Relaxed structures: Pm-3m FeCo(110) on F-43m BAs(110)

3 cells of FeCo(110) on 2 of BAs(110), with [1-11] along [001]; the film is strained by −2.4% and −2.4% in the plane and +2.6% along its normal. The learned potential PET-MAD placed the film on the substrate, for up to three pairs of terminations. DFT then relaxed up to 6 Å on each side of the interface, with the rest of the substrate held and the rest of the film rigid, and the same atoms of each slab alone.

The strained slab of Pm-3m FeCo(110) alone (18 Co and 18 Fe atoms), relaxed in r2SCAN+rVV10:
36
Lattice="0 4.7805 0 -6.7606 0 0 0 0 24" pbc="T T F"
Fe -5.43 0.321 6.937
Fe -0.923 1.914 6.937
Fe -3.176 3.508 6.937
Co -3.176 1.118 7.054
Co -5.43 2.711 7.054
Co -0.923 4.304 7.054
Fe -2.05 0.321 8.975
Co -6.557 1.117 8.987
Fe -4.303 1.914 8.975
Co -2.05 2.711 8.987
Fe -6.557 3.508 8.975
Co -4.303 4.304 8.987
Fe -5.43 0.321 11.005
Co -3.176 1.117 11.009
Fe -0.923 1.914 11.005
Co -5.43 2.711 11.009
Fe -3.176 3.507 11.005
Co -0.923 4.304 11.009
Fe -2.05 0.321 13.026
Co -6.557 1.117 13.026
Fe -4.303 1.914 13.026
Co -2.05 2.711 13.026
Fe -6.557 3.507 13.026
Co -4.303 4.304 13.026
Fe -5.43 0.321 15.079
Co -3.177 1.117 15.079
Fe -0.923 1.914 15.079
Co -5.43 2.711 15.079
Fe -3.177 3.507 15.079
Co -0.923 4.304 15.079
Fe -2.05 0.321 17.131
Co -6.557 1.117 17.131
Fe -4.303 1.914 17.131
Co -2.05 2.711 17.131
Fe -6.557 3.507 17.131
Co -4.303 4.304 17.131
